Relaxed structures: P42/mnm RuO2(100) on I4/mcm Ir3Si(001)

6 cells of RuO2(100) on 3 of Ir3Si(001), with [01-1] along [100]; the film is strained by +2.5% and −4.1% in the plane and +1.1% along its normal. The learned potential PET-MAD placed the film on the substrate, for up to three pairs of terminations. DFT then relaxed up to 6 Å on each side of the interface, with the rest of the substrate held and the rest of the film rigid, and the same atoms of each slab alone.

The interface (54 Ir, 72 O, 36 Ru and 18 Si atoms), relaxed in r2SCAN+rVV10:
180
Lattice="5.2276 0 0 0 15.6828 0 0 0 38.4" pbc="T T F"
Ir 3.569 0.941 6.986
Ir 0.954 1.657 6.979
Ir 4.28 3.552 6.993
Ir 1.667 4.271 6.989
Ir 3.569 6.169 6.986
Ir 0.954 6.884 6.979
Ir 4.28 8.78 6.993
Ir 1.667 9.499 6.989
Ir 3.569 11.397 6.986
Ir 0.954 12.112 6.979
Ir 4.28 14.008 6.993
Ir 1.667 14.727 6.989
Si 2.619 0.002 8.919
Si 0.019 2.603 8.918
Ir 2.614 2.61 8.906
Ir 0.001 5.223 8.906
Si 2.619 5.229 8.919
Si 0.019 7.83 8.918
Ir 2.614 7.838 8.906
Ir 0.001 10.45 8.906
Si 2.619 10.457 8.919
Si 0.019 13.058 8.918
Ir 2.614 13.065 8.906
Ir 0.001 15.678 8.906
Ir 1.634 0.978 10.872
Ir 4.249 1.636 10.869
Ir 0.979 3.594 10.873
Ir 3.593 4.247 10.871
Ir 1.634 6.206 10.872
Ir 4.249 6.863 10.869
Ir 0.979 8.821 10.873
Ir 3.593 9.475 10.871
Ir 1.634 11.433 10.872
Ir 4.249 12.091 10.869
Ir 0.979 14.049 10.873
Ir 3.593 14.702 10.871
Si 5.2 2.605 12.843
Ir 0 10.476 12.827
Si 2.47 15.543 12.831
Ir 0.016 15.616 12.84
Ir 2.591 2.669 12.854
Ir 0.049 5.233 12.925
Si 2.569 5.162 12.915
Si 0.131 7.705 12.856
Ir 2.564 7.804 12.876
Si 2.546 10.361 12.851
Ir 2.601 13.083 12.888
Si 5.138 13.087 12.88
Ir 3.568 0.909 14.646
Ir 4.286 8.773 14.657
Ir 0.999 1.63 14.772
Ir 3.491 11.413 14.784
Ir 0.898 12.083 14.821
Ir 4.282 3.548 14.852
Ir 3.608 6.154 14.869
Ir 1.607 9.497 14.896
Ir 4.213 14.008 15.001
Ir 1.549 14.72 14.953
Ir 1.719 4.208 15.069
Ir 0.971 6.871 15.086
Ir 5.056 0.348 16.843
Si 0.179 2.7 16.801
Ir 2.882 8.023 16.763
Ir 4.952 10.33 16.76
Si 2.82 15.443 16.798
Ir 2.896 2.182 16.859
Si 2.486 10.583 16.914
Si 5.154 12.796 16.917
Ir 2.268 13.065 16.928
Ir 0.03 5.065 16.963
Si 2.362 5.678 16.974
Si 5.181 7.9 17.04
O 3.473 5.109 18.075
O 4.131 12.972 18.253
O 0.602 7.725 18.534
O 2.268 10.373 18.539
O 0.784 15.618 18.49
O 2.252 2.693 18.637
Ru 4.051 3.377 19.063
Ru 2.438 0.77 19.201
Ru 2.404 8.432 19.231
Ru 4.159 11.057 19.167
Ru 0.713 13.794 19.187
Ru 0.637 5.787 19.348
O 4.087 1.54 19.941
O 0.523 11.915 19.932
O 2.336 14.543 19.934
O 0.484 4.025 20.042
O 2.26 6.651 20.013
O 4.01 9.271 19.959
O 1.354 9.296 20.625
O 3.12 11.925 20.588
O 4.857 14.531 20.628
O 1.421 1.403 20.713
O 3.118 4.043 20.669
O 4.832 6.673 20.658
Ru 4.999 0.654 21.433
Ru 4.994 8.5 21.45
Ru 1.501 11.12 21.4
Ru 3.259 13.724 21.416
Ru 1.516 3.238 21.478
Ru 3.248 5.85 21.474
O 5.166 2.445 22.331
O 1.668 5.056 22.327
O 3.41 7.684 22.312
O 5.154 10.309 22.296
O 1.666 12.919 22.277
O 3.403 15.537 22.285
O 2.547 10.305 22.826
O 4.286 12.911 22.839
O 0.794 15.517 22.85
O 2.558 2.452 22.87
O 4.3 5.065 22.863
O 0.805 7.686 22.85
Ru 2.373 0.657 23.714
Ru 4.12 3.273 23.725
Ru 0.632 5.892 23.721
Ru 2.369 8.51 23.707
Ru 4.112 11.12 23.703
Ru 0.628 13.73 23.704
O 3.924 1.492 24.603
O 0.439 4.106 24.603
O 2.182 6.719 24.603
O 3.924 9.333 24.603
O 0.439 11.947 24.603
O 2.182 14.561 24.603
O 1.309 1.498 25.067
O 3.052 4.111 25.067
O 4.794 6.725 25.067
O 1.309 9.339 25.067
O 3.052 11.953 25.067
O 4.794 14.567 25.067
Ru 4.997 0.647 25.968
Ru 1.512 3.261 25.968
Ru 3.255 5.874 25.968
Ru 4.997 8.488 25.968
Ru 1.512 11.102 25.968
Ru 3.255 13.716 25.968
O 5.18 2.436 26.833
O 1.694 5.05 26.833
O 3.437 7.664 26.833
O 5.18 10.278 26.833
O 1.694 12.891 26.833
O 3.437 15.505 26.833
O 2.565 2.434 27.366
O 4.308 5.048 27.366
O 0.823 7.661 27.366
O 2.565 10.275 27.366
O 4.308 12.889 27.366
O 0.823 15.503 27.366
Ru 2.394 0.639 28.24
Ru 4.136 3.253 28.24
Ru 0.651 5.867 28.24
Ru 2.394 8.481 28.24
Ru 4.136 11.095 28.24
Ru 0.651 13.708 28.24
O 3.969 1.454 29.097
O 0.484 4.068 29.097
O 2.227 6.682 29.097
O 3.969 9.296 29.097
O 0.484 11.909 29.097
O 2.227 14.523 29.097
O 1.373 1.438 29.669
O 3.116 4.052 29.669
O 4.858 6.666 29.669
O 1.373 9.279 29.669
O 3.116 11.893 29.669
O 4.858 14.507 29.669
Ru 4.943 0.689 30.512
Ru 1.458 3.303 30.512
Ru 3.201 5.917 30.512
Ru 4.943 8.53 30.512
Ru 1.458 11.144 30.512
Ru 3.201 13.758 30.512
O 0.107 2.318 31.418
O 1.85 4.932 31.418
O 3.592 7.545 31.418
O 0.107 10.159 31.418
O 1.85 12.773 31.418
O 3.592 15.387 31.418

The strained slab of P42/mnm RuO2(100) alone (72 O and 36 Ru atoms), relaxed in r2SCAN+rVV10:
108
Lattice="5.2276 0 0 0 15.6828 0 0 0 26.88" pbc="T T F"
O 2.627 2.308 6.847
O 4.37 4.921 6.847
O 0.885 7.535 6.848
O 2.628 10.149 6.848
O 4.37 12.763 6.848
O 0.885 15.377 6.847
Ru 2.214 0.688 7.775
Ru 3.957 3.302 7.775
Ru 0.471 5.915 7.775
Ru 2.214 8.529 7.775
Ru 3.957 11.143 7.775
Ru 0.472 13.757 7.775
O 3.873 1.429 8.614
O 0.388 4.043 8.614
O 2.13 6.656 8.614
O 3.873 9.27 8.614
O 0.388 11.884 8.614
O 2.131 14.498 8.614
O 1.245 1.459 9.194
O 2.988 4.073 9.194
O 4.73 6.687 9.194
O 1.245 9.3 9.194
O 2.988 11.914 9.194
O 4.73 14.528 9.194
Ru 4.897 0.641 10.042
Ru 1.412 3.255 10.042
Ru 3.154 5.869 10.042
Ru 4.897 8.482 10.042
Ru 1.412 11.096 10.042
Ru 3.154 13.71 10.042
O 5.057 2.445 10.907
O 1.572 5.058 10.907
O 3.315 7.672 10.907
O 5.057 10.286 10.907
O 1.572 12.9 10.907
O 3.315 15.514 10.907
O 2.445 2.445 11.447
O 4.187 5.059 11.447
O 0.702 7.672 11.447
O 2.445 10.286 11.446
O 4.188 12.9 11.447
O 0.702 15.514 11.447
Ru 2.265 0.657 12.316
Ru 4.007 3.271 12.316
Ru 0.522 5.884 12.316
Ru 2.265 8.498 12.316
Ru 4.007 11.112 12.316
Ru 0.522 13.726 12.316
O 3.82 1.484 13.204
O 0.335 4.098 13.204
O 2.078 6.712 13.204
O 3.82 9.326 13.204
O 0.335 11.939 13.204
O 2.078 14.553 13.204
O 1.205 1.49 13.668
O 2.947 4.104 13.668
O 4.69 6.718 13.668
O 1.205 9.331 13.668
O 2.947 11.945 13.668
O 4.69 14.559 13.668
Ru 4.893 0.639 14.569
Ru 1.408 3.253 14.569
Ru 3.15 5.867 14.569
Ru 4.893 8.481 14.569
Ru 1.408 11.094 14.569
Ru 3.15 13.708 14.569
O 5.075 2.429 15.434
O 1.59 5.042 15.434
O 3.333 7.656 15.434
O 5.075 10.27 15.434
O 1.59 12.884 15.434
O 3.333 15.498 15.434
O 2.461 2.426 15.968
O 4.204 5.04 15.968
O 0.719 7.654 15.968
O 2.461 10.268 15.968
O 4.204 12.882 15.968
O 0.719 15.495 15.968
Ru 2.29 0.632 16.841
Ru 4.032 3.246 16.841
Ru 0.547 5.859 16.841
Ru 2.29 8.473 16.841
Ru 4.032 11.087 16.841
Ru 0.547 13.701 16.841
O 3.865 1.446 17.698
O 0.38 4.06 17.698
O 2.123 6.674 17.698
O 3.865 9.288 17.698
O 0.38 11.902 17.698
O 2.123 14.515 17.698
O 1.269 1.43 18.271
O 3.012 4.044 18.271
O 4.754 6.658 18.271
O 1.269 9.272 18.271
O 3.012 11.886 18.271
O 4.754 14.499 18.271
Ru 4.839 0.681 19.113
Ru 1.354 3.295 19.113
Ru 3.097 5.909 19.113
Ru 4.839 8.523 19.113
Ru 1.354 11.137 19.113
Ru 3.097 13.751 19.113
O 0.003 2.31 20.019
O 1.746 4.924 20.019
O 3.488 7.538 20.019
O 0.003 10.152 20.019
O 1.746 12.765 20.019
O 3.488 15.379 20.019

The interface (54 Ir, 72 O, 36 Ru and 18 Si atoms), relaxed in r2SCAN+rVV10:
180
Lattice="5.2276 0 0 0 15.6828 0 0 0 38.4" pbc="T T F"
Si 0.001 2.61 6.873
Ir 2.616 2.613 6.908
Si 2.617 5.226 6.872
Ir 5.226 5.224 6.908
Si 0.001 7.837 6.873
Ir 2.616 7.84 6.908
Si 2.617 10.454 6.872
Ir 5.226 10.451 6.908
Si 0.001 13.065 6.873
Ir 2.616 13.068 6.908
Si 2.617 15.681 6.872
Ir 5.226 15.679 6.908
Ir 1.633 0.978 8.883
Ir 4.247 1.631 8.885
Ir 0.982 3.593 8.887
Ir 3.595 4.245 8.887
Ir 1.633 6.206 8.883
Ir 4.247 6.859 8.885
Ir 0.982 8.821 8.887
Ir 3.595 9.473 8.887
Ir 1.633 11.433 8.883
Ir 4.247 12.087 8.885
Ir 0.982 14.048 8.887
Ir 3.595 14.7 8.887
Ir 0.003 0 10.859
Si 2.612 0 10.859
Ir 2.614 2.611 10.859
Si 5.225 2.611 10.86
Ir 0.003 5.228 10.859
Si 2.612 5.227 10.859
Ir 2.614 7.838 10.859
Si 5.225 7.838 10.86
Ir 0.003 10.455 10.859
Si 2.612 10.455 10.859
Ir 2.614 13.066 10.859
Si 5.225 13.066 10.86
Ir 0.977 1.651 12.817
Ir 4.25 3.576 12.841
Ir 1.634 4.27 12.846
Ir 3.583 6.189 12.836
Ir 3.576 11.424 12.822
Ir 4.267 14.042 12.839
Ir 1.663 14.72 12.838
Ir 3.587 0.96 12.853
Ir 0.952 6.874 12.871
Ir 4.265 8.791 12.867
Ir 1.642 9.48 12.877
Ir 0.956 12.101 12.858
Ir 0.06 0.036 14.823
Si 2.587 0.053 14.832
Ir 2.601 2.642 14.828
Si 0.068 2.65 14.792
Si 2.595 5.239 14.821
Ir 5.173 5.212 14.847
Si 2.566 10.532 14.789
Ir 2.605 13.083 14.832
Si 5.203 13.081 14.805
Ir 2.662 7.775 14.854
Si 0.132 7.919 14.906
Ir 5.15 10.444 14.867
Ir 4.312 1.661 16.723
Ir 3.553 14.742 16.746
Ir 1.692 1.027 16.839
Ir 1.024 3.65 16.782
Ir 3.643 4.216 16.789
Ir 1.704 6.276 16.814
Ir 4.306 6.89 16.823
Ir 3.431 9.492 16.753
Ir 1.547 11.5 16.786
Ir 4.128 12.103 16.757
Ir 0.906 14.077 16.762
Ir 0.769 9.013 16.997
O 0.507 6.239 18.419
O 2.283 8.916 18.413
O 2.277 1.178 18.695
O 3.94 3.81 18.703
O 4.205 11.672 18.655
O 0.563 14.208 18.667
Ru 0.57 4.396 19.237
Ru 2.336 7.059 19.196
Ru 4.129 9.742 19.23
Ru 0.716 12.291 19.247
Ru 2.336 14.923 19.211
Ru 4.091 1.856 19.264
O 4.007 0.022 19.973
O 0.483 2.603 20.033
O 2.186 5.226 19.988
O 3.959 7.858 19.959
O 0.531 10.45 20.008
O 2.333 13.105 20.002
O 3.066 2.627 20.733
O 4.787 5.249 20.677
O 1.332 7.844 20.657
O 3.09 10.476 20.674
O 1.376 15.677 20.747
O 4.906 13.061 20.75
Ru 4.939 7.065 21.449
Ru 1.472 1.82 21.507
Ru 3.184 4.458 21.478
Ru 1.49 9.665 21.482
Ru 3.257 12.291 21.493
Ru 4.968 14.899 21.484
O 5.108 1.023 22.349
O 1.615 3.641 22.346
O 3.356 6.265 22.329
O 5.117 8.871 22.327
O 1.65 11.487 22.336
O 3.383 14.096 22.345
O 2.512 1.029 22.912
O 4.244 3.653 22.891
O 0.756 6.263 22.875
O 2.518 8.862 22.888
O 4.268 11.472 22.899
O 0.775 14.1 22.904
Ru 0.585 4.471 23.747
Ru 2.333 7.076 23.749
Ru 4.08 1.854 23.754
Ru 4.086 9.686 23.751
Ru 0.604 12.301 23.754
Ru 2.341 14.917 23.756
O 3.891 0.065 24.643
O 0.406 2.679 24.643
O 2.148 5.293 24.643
O 3.891 7.907 24.643
O 0.406 10.52 24.643
O 2.148 13.134 24.643
O 1.276 0.071 25.106
O 3.018 2.685 25.106
O 4.761 5.299 25.106
O 1.276 7.912 25.106
O 3.018 10.526 25.106
O 4.761 13.14 25.106
Ru 1.479 1.834 26.007
Ru 3.221 4.448 26.007
Ru 4.964 7.062 26.007
Ru 1.479 9.675 26.007
Ru 3.221 12.289 26.007
Ru 4.964 14.903 26.007
O 5.146 1.01 26.872
O 1.661 3.623 26.872
O 3.404 6.237 26.872
O 5.146 8.851 26.872
O 1.661 11.465 26.872
O 3.404 14.079 26.872
O 2.532 1.007 27.406
O 4.274 3.621 27.406
O 0.789 6.235 27.406
O 2.532 8.849 27.406
O 4.274 11.463 27.406
O 0.789 14.076 27.406
Ru 4.103 1.827 28.279
Ru 0.618 4.441 28.279
Ru 2.361 7.054 28.279
Ru 4.103 9.668 28.279
Ru 0.618 12.282 28.279
Ru 2.361 14.896 28.279
O 3.936 0.027 29.136
O 0.451 2.641 29.136
O 2.194 5.255 29.136
O 3.936 7.869 29.136
O 0.451 10.483 29.136
O 2.194 13.097 29.136
O 1.34 0.011 29.709
O 3.082 2.625 29.709
O 4.825 5.239 29.709
O 1.34 7.853 29.709
O 3.082 10.467 29.709
O 4.825 13.08 29.709
Ru 1.425 1.876 30.552
Ru 3.168 4.49 30.552
Ru 4.91 7.104 30.552
Ru 1.425 9.718 30.552
Ru 3.168 12.332 30.552
Ru 4.91 14.945 30.552
O 0.074 0.891 31.457
O 1.817 3.505 31.457
O 3.559 6.119 31.457
O 0.074 8.733 31.457
O 1.817 11.347 31.457
O 3.559 13.96 31.457
